Relaxed crystal structures

TmMoO4 (C2/c), relaxed in r2SCAN:
{"group": "C2/c", "cell": {"a": 6.882, "b": 10.843, "c": 5.025, "beta": 131.35}, "sites": [["Tm", "4e", 0, 0.1311, 0.25], ["Mo", "4e", 0, 0.6017, 0.25], ["O", "8f", 0.1492, 0.2923, 0.6416], ["O", "8f", 0.2474, 0.4665, 0.2105]]}

TmMoO4 (I41/amd), relaxed in r2SCAN:
{"group": "I4_1/amd", "origin": 2, "cell": {"a": 7.087, "c": 6.565}, "sites": [["Tm", "4a", 0, 0.75, 0.125], ["Mo", "4b", 0, 0.25, 0.375], ["O", "16h", 0, 0.4385, 0.1856]]}

PrVO4 (I41/a), relaxed in r2SCAN:
{"group": "I4_1/a", "origin": 2, "cell": {"a": 5.167, "c": 11.804}, "sites": [["Pr", "4b", 0, 0.25, 0.625], ["V", "4a", 0, 0.25, 0.125], ["O", "16f", 0.1306, 0.0014, 0.203]]}
